Relaxed structures from a DFT study of IrCl adsorbed on Ir(111) precovered with 7.8 CO per nm²

They can include metastable forms and reference structures, such as a clean host or a free molecule. Learned potentials proposed many of the starting structures, and made any amorphous part.

A slab (C8ClIr97O8), relaxed in rev-vdW-DF2 with the first 64 atoms held:
114
Lattice="10.9144 0 0 -5.4572 9.4522 0 0 0 27.5" pbc="T T F"
Ir 1.364 0.788 6
Ir 4.093 0.788 6
Ir 6.822 0.788 6
Ir 9.55 0.788 6
Ir 0 3.151 6
Ir 2.729 3.151 6
Ir 5.457 3.151 6
Ir 8.186 3.151 6
Ir -1.364 5.514 6
Ir 1.364 5.514 6
Ir 4.093 5.514 6
Ir 6.822 5.514 6
Ir -2.729 7.877 6
Ir 0 7.877 6
Ir 2.729 7.877 6
Ir 5.457 7.877 6
Ir 0 0 8.228
Ir 2.729 0 8.228
Ir 5.457 0 8.228
Ir 8.186 0 8.228
Ir -1.364 2.363 8.228
Ir 1.364 2.363 8.228
Ir 4.093 2.363 8.228
Ir 6.822 2.363 8.228
Ir -2.729 4.726 8.228
Ir 0 4.726 8.228
Ir 2.729 4.726 8.228
Ir 5.457 4.726 8.228
Ir -4.093 7.089 8.228
Ir -1.364 7.089 8.228
Ir 1.364 7.089 8.228
Ir 4.093 7.089 8.228
Ir 0 1.575 10.456
Ir 2.729 1.575 10.456
Ir 5.457 1.575 10.456
Ir 8.186 1.575 10.456
Ir -1.364 3.938 10.456
Ir 1.364 3.938 10.456
Ir 4.093 3.938 10.456
Ir 6.822 3.938 10.456
Ir -2.729 6.301 10.456
Ir 0 6.301 10.456
Ir 2.729 6.301 10.456
Ir 5.457 6.301 10.456
Ir -4.093 8.665 10.456
Ir -1.364 8.665 10.456
Ir 1.364 8.665 10.456
Ir 4.093 8.665 10.456
Ir 1.364 0.788 12.684
Ir 4.093 0.788 12.684
Ir 6.822 0.788 12.684
Ir 9.55 0.788 12.684
Ir 0 3.151 12.684
Ir 2.729 3.151 12.684
Ir 5.457 3.151 12.684
Ir 8.186 3.151 12.684
Ir -1.364 5.514 12.684
Ir 1.364 5.514 12.684
Ir 4.093 5.514 12.684
Ir 6.822 5.514 12.684
Ir -2.729 7.877 12.684
Ir 0 7.877 12.684
Ir 2.729 7.877 12.684
Ir 5.457 7.877 12.684
Ir -0.003 0.005 14.903
Ir 8.196 0.006 14.897
Ir 1.347 2.365 14.883
Ir 4.107 2.378 14.879
Ir 6.84 2.378 14.906
Ir -2.716 4.721 14.947
Ir -0.016 4.732 14.908
Ir 2.73 4.73 14.897
Ir 5.46 4.719 14.931
Ir 1.364 7.08 14.904
Ir 4.102 7.084 14.862
Ir 6.827 7.07 14.907
Ir -2.722 9.435 14.877
Ir 0.004 9.442 14.882
Ir 9.547 2.365 14.952
Ir -1.359 7.084 14.955
Ir 2.74 1.571 17.015
Ir 5.458 1.564 17.027
Ir 1.381 3.931 17.032
Ir -4.073 8.665 17.037
Ir 1.37 8.665 17.031
Ir 2.718 6.279 17.101
Ir 5.471 6.294 17.095
Ir 4.105 8.693 17.07
Ir -1.327 3.927 17.248
Ir 0.068 1.537 17.299
Ir 8.167 1.524 17.293
Ir 4.052 3.894 17.302
Ir 6.792 3.923 17.268
Ir -2.746 6.334 17.268
Ir 0.054 6.316 17.292
Ir -1.35 8.724 17.308
Ir 4.113 7.165 18.998
C 8.041 1.229 19.115
C 0.368 1.346 19.116
C 3.693 3.739 19.111
C -1.23 3.884 19.095
C 6.648 3.883 19.111
C 0.328 6.407 19.119
C -2.871 6.516 19.107
C -1.294 9.102 19.118
O 0.566 1.203 20.245
O 3.433 3.623 20.231
O -1.177 3.848 20.249
O -1.249 9.359 20.244
O 7.972 1.022 20.25
O 6.548 3.863 20.262
O 0.511 6.493 20.257
O -2.946 6.644 20.253
Cl 4.169 7.262 21.184

A slab (C8ClIr97O8), relaxed in rev-vdW-DF2 with the first 64 atoms held:
114
Lattice="10.9144 0 0 -5.4572 9.4522 0 0 0 27.5" pbc="T T F"
Ir 1.364 0.788 6
Ir 4.093 0.788 6
Ir 6.822 0.788 6
Ir 9.55 0.788 6
Ir 0 3.151 6
Ir 2.729 3.151 6
Ir 5.457 3.151 6
Ir 8.186 3.151 6
Ir -1.364 5.514 6
Ir 1.364 5.514 6
Ir 4.093 5.514 6
Ir 6.822 5.514 6
Ir -2.729 7.877 6
Ir 0 7.877 6
Ir 2.729 7.877 6
Ir 5.457 7.877 6
Ir 0 0 8.228
Ir 2.729 0 8.228
Ir 5.457 0 8.228
Ir 8.186 0 8.228
Ir -1.364 2.363 8.228
Ir 1.364 2.363 8.228
Ir 4.093 2.363 8.228
Ir 6.822 2.363 8.228
Ir -2.729 4.726 8.228
Ir 0 4.726 8.228
Ir 2.729 4.726 8.228
Ir 5.457 4.726 8.228
Ir -4.093 7.089 8.228
Ir -1.364 7.089 8.228
Ir 1.364 7.089 8.228
Ir 4.093 7.089 8.228
Ir 0 1.575 10.456
Ir 2.729 1.575 10.456
Ir 5.457 1.575 10.456
Ir 8.186 1.575 10.456
Ir -1.364 3.938 10.456
Ir 1.364 3.938 10.456
Ir 4.093 3.938 10.456
Ir 6.822 3.938 10.456
Ir -2.729 6.301 10.456
Ir 0 6.301 10.456
Ir 2.729 6.301 10.456
Ir 5.457 6.301 10.456
Ir -4.093 8.665 10.456
Ir -1.364 8.665 10.456
Ir 1.364 8.665 10.456
Ir 4.093 8.665 10.456
Ir 1.364 0.788 12.684
Ir 4.093 0.788 12.684
Ir 6.822 0.788 12.684
Ir 9.55 0.788 12.684
Ir 0 3.151 12.684
Ir 2.729 3.151 12.684
Ir 5.457 3.151 12.684
Ir 8.186 3.151 12.684
Ir -1.364 5.514 12.684
Ir 1.364 5.514 12.684
Ir 4.093 5.514 12.684
Ir 6.822 5.514 12.684
Ir -2.729 7.877 12.684
Ir 0 7.877 12.684
Ir 2.729 7.877 12.684
Ir 5.457 7.877 12.684
Ir 5.473 0.003 14.878
Ir 8.195 0.016 14.899
Ir 10.904 0.011 14.902
Ir -1.368 2.369 14.945
Ir 1.352 2.369 14.883
Ir 4.112 2.375 14.892
Ir -0.017 4.732 14.913
Ir 2.729 4.728 14.899
Ir 5.459 4.708 14.938
Ir -1.363 7.062 14.909
Ir 1.369 7.083 14.903
Ir 4.101 7.083 14.862
Ir 6.816 7.064 14.905
Ir -2.726 9.446 14.86
Ir 6.82 2.367 14.954
Ir -2.721 4.719 14.952
Ir 2.736 1.544 17.02
Ir 1.378 3.939 17.036
Ir -4.056 8.67 17.03
Ir -1.377 8.675 17.029
Ir 1.37 8.656 17.028
Ir 2.712 6.284 17.096
Ir 5.472 6.298 17.099
Ir 4.108 8.695 17.073
Ir 0.078 1.539 17.297
Ir 5.429 1.509 17.3
Ir 8.195 1.529 17.279
Ir -1.322 3.938 17.254
Ir 4.042 3.917 17.292
Ir 6.803 3.943 17.253
Ir 0.04 6.338 17.293
Ir -2.737 6.356 17.3
Ir 4.105 7.169 18.997
C 5.197 1.199 19.109
C 8.218 1.302 19.114
C 0.408 1.384 19.113
C 3.66 3.868 19.102
C -1.184 3.961 19.098
C 6.695 3.986 19.101
C 0.279 6.57 19.113
C -2.819 6.678 19.12
O 5.044 0.99 20.236
O 0.629 1.267 20.241
O 3.386 3.812 20.225
O 0.447 6.743 20.243
O 8.236 1.147 20.259
O -1.097 3.976 20.251
O 6.613 4.013 20.253
O -2.871 6.899 20.253
Cl 4.152 7.295 21.182

A slab (C8ClIr97O8), relaxed in rev-vdW-DF2 with the first 64 atoms held:
114
Lattice="10.9144 0 0 -5.4572 9.4522 0 0 0 27.5" pbc="T T F"
Ir 1.364 0.788 6
Ir 4.093 0.788 6
Ir 6.822 0.788 6
Ir 9.55 0.788 6
Ir 0 3.151 6
Ir 2.729 3.151 6
Ir 5.457 3.151 6
Ir 8.186 3.151 6
Ir -1.364 5.514 6
Ir 1.364 5.514 6
Ir 4.093 5.514 6
Ir 6.822 5.514 6
Ir -2.729 7.877 6
Ir 0 7.877 6
Ir 2.729 7.877 6
Ir 5.457 7.877 6
Ir 0 0 8.228
Ir 2.729 0 8.228
Ir 5.457 0 8.228
Ir 8.186 0 8.228
Ir -1.364 2.363 8.228
Ir 1.364 2.363 8.228
Ir 4.093 2.363 8.228
Ir 6.822 2.363 8.228
Ir -2.729 4.726 8.228
Ir 0 4.726 8.228
Ir 2.729 4.726 8.228
Ir 5.457 4.726 8.228
Ir -4.093 7.089 8.228
Ir -1.364 7.089 8.228
Ir 1.364 7.089 8.228
Ir 4.093 7.089 8.228
Ir 0 1.575 10.456
Ir 2.729 1.575 10.456
Ir 5.457 1.575 10.456
Ir 8.186 1.575 10.456
Ir -1.364 3.938 10.456
Ir 1.364 3.938 10.456
Ir 4.093 3.938 10.456
Ir 6.822 3.938 10.456
Ir -2.729 6.301 10.456
Ir 0 6.301 10.456
Ir 2.729 6.301 10.456
Ir 5.457 6.301 10.456
Ir -4.093 8.665 10.456
Ir -1.364 8.665 10.456
Ir 1.364 8.665 10.456
Ir 4.093 8.665 10.456
Ir 1.364 0.788 12.684
Ir 4.093 0.788 12.684
Ir 6.822 0.788 12.684
Ir 9.55 0.788 12.684
Ir 0 3.151 12.684
Ir 2.729 3.151 12.684
Ir 5.457 3.151 12.684
Ir 8.186 3.151 12.684
Ir -1.364 5.514 12.684
Ir 1.364 5.514 12.684
Ir 4.093 5.514 12.684
Ir 6.822 5.514 12.684
Ir -2.729 7.877 12.684
Ir 0 7.877 12.684
Ir 2.729 7.877 12.684
Ir 5.457 7.877 12.684
Ir 0.011 0.004 14.877
Ir 8.184 0.001 14.898
Ir 4.096 2.341 14.892
Ir 1.364 2.353 14.873
Ir 6.84 2.362 14.913
Ir 9.539 2.366 14.905
Ir -0.017 4.73 14.903
Ir 2.735 4.729 14.883
Ir 5.486 4.721 14.887
Ir -4.066 7.095 14.909
Ir -1.364 7.091 14.945
Ir 1.354 7.087 14.868
Ir 4.103 7.079 14.889
Ir 0.003 9.438 14.911
Ir 8.193 4.711 14.958
Ir -2.724 9.443 14.961
Ir 0.007 1.57 17.034
Ir 5.468 1.567 17.045
Ir 1.39 3.941 17.02
Ir 4.102 3.94 17.025
Ir 5.458 6.293 17.037
Ir 4.107 8.648 17.023
Ir 0.044 6.284 17.087
Ir 1.39 8.649 17.1
Ir -2.719 6.298 17.248
Ir 2.776 6.284 17.186
Ir 8.201 1.523 17.273
Ir 2.73 1.633 17.285
Ir -1.302 3.916 17.282
Ir 6.774 3.922 17.301
Ir -4.141 8.677 17.29
Ir -1.322 8.687 17.326
C 8.237 1.235 19.103
C 2.584 2.085 19.08
C -1.006 3.819 19.107
C 6.487 3.805 19.126
C -2.745 6.291 19.101
C -4.515 8.749 19.103
C -1.367 8.982 19.148
C 2.965 6.255 19.21
Ir 1.223 7.113 19.206
O 3.774 5.908 20.005
O 8.264 1.033 20.239
O 2.468 2.386 20.19
O -0.811 3.749 20.244
O -4.761 8.82 20.23
O 6.308 3.706 20.263
O -2.755 6.286 20.255
O -1.478 9.236 20.271
Cl 0.583 7.2 21.314

A slab (C8Ir96O8), relaxed in rev-vdW-DF2 with the first 64 atoms held:
112
Lattice="10.9144 0 0 -5.4572 9.4522 0 0 0 27.5" pbc="T T F"
Ir 1.364 0.788 6
Ir 4.093 0.788 6
Ir 6.822 0.788 6
Ir 9.55 0.788 6
Ir 0 3.151 6
Ir 2.729 3.151 6
Ir 5.457 3.151 6
Ir 8.186 3.151 6
Ir -1.364 5.514 6
Ir 1.364 5.514 6
Ir 4.093 5.514 6
Ir 6.822 5.514 6
Ir -2.729 7.877 6
Ir 0 7.877 6
Ir 2.729 7.877 6
Ir 5.457 7.877 6
Ir 0 0 8.228
Ir 2.729 0 8.228
Ir 5.457 0 8.228
Ir 8.186 0 8.228
Ir -1.364 2.363 8.228
Ir 1.364 2.363 8.228
Ir 4.093 2.363 8.228
Ir 6.822 2.363 8.228
Ir -2.729 4.726 8.228
Ir 0 4.726 8.228
Ir 2.729 4.726 8.228
Ir 5.457 4.726 8.228
Ir -4.093 7.089 8.228
Ir -1.364 7.089 8.228
Ir 1.364 7.089 8.228
Ir 4.093 7.089 8.228
Ir 0 1.575 10.456
Ir 2.729 1.575 10.456
Ir 5.457 1.575 10.456
Ir 8.186 1.575 10.456
Ir -1.364 3.938 10.456
Ir 1.364 3.938 10.456
Ir 4.093 3.938 10.456
Ir 6.822 3.938 10.456
Ir -2.729 6.301 10.456
Ir 0 6.301 10.456
Ir 2.729 6.301 10.456
Ir 5.457 6.301 10.456
Ir -4.093 8.665 10.456
Ir -1.364 8.665 10.456
Ir 1.364 8.665 10.456
Ir 4.093 8.665 10.456
Ir 1.364 0.788 12.684
Ir 4.093 0.788 12.684
Ir 6.822 0.788 12.684
Ir 9.55 0.788 12.684
Ir 0 3.151 12.684
Ir 2.729 3.151 12.684
Ir 5.457 3.151 12.684
Ir 8.186 3.151 12.684
Ir -1.364 5.514 12.684
Ir 1.364 5.514 12.684
Ir 4.093 5.514 12.684
Ir 6.822 5.514 12.684
Ir -2.729 7.877 12.684
Ir 0 7.877 12.684
Ir 2.729 7.877 12.684
Ir 5.457 7.877 12.684
Ir 0.007 0.017 14.888
Ir 8.188 0.015 14.882
Ir 1.347 2.363 14.891
Ir 4.107 2.376 14.892
Ir 6.84 2.375 14.909
Ir -2.717 4.719 14.95
Ir -0.016 4.73 14.911
Ir 2.723 4.713 14.883
Ir 5.466 4.707 14.914
Ir -4.072 7.072 14.89
Ir 1.35 7.08 14.885
Ir 4.103 7.083 14.883
Ir -2.717 9.44 14.886
Ir 0 9.446 14.888
Ir 9.547 2.361 14.957
Ir -1.359 7.082 14.96
Ir 2.745 1.577 17.024
Ir 5.457 1.568 17.032
Ir 1.38 3.925 17.032
Ir 2.765 6.324 17.043
Ir 5.432 6.327 17.044
Ir 1.395 8.649 17.028
Ir 4.105 8.627 17.038
Ir -4.101 8.651 17.038
Ir -1.33 3.928 17.245
Ir 0.061 1.525 17.302
Ir 8.176 1.506 17.292
Ir 4.049 3.939 17.304
Ir 6.79 3.928 17.266
Ir -2.758 6.333 17.266
Ir 0.075 6.311 17.291
Ir -1.349 8.72 17.299
C 8.068 1.168 19.108
C 0.35 1.305 19.116
C -1.223 3.887 19.093
C 3.692 3.939 19.118
C 6.655 3.859 19.107
C 0.402 6.401 19.11
C -2.905 6.516 19.103
C -1.282 9.081 19.113
O 8.011 0.936 20.239
O 0.543 1.152 20.245
O -1.162 3.854 20.246
O 3.435 3.939 20.244
O 0.614 6.481 20.243
O -2.988 6.643 20.248
O -1.229 9.323 20.242
O 6.567 3.809 20.259
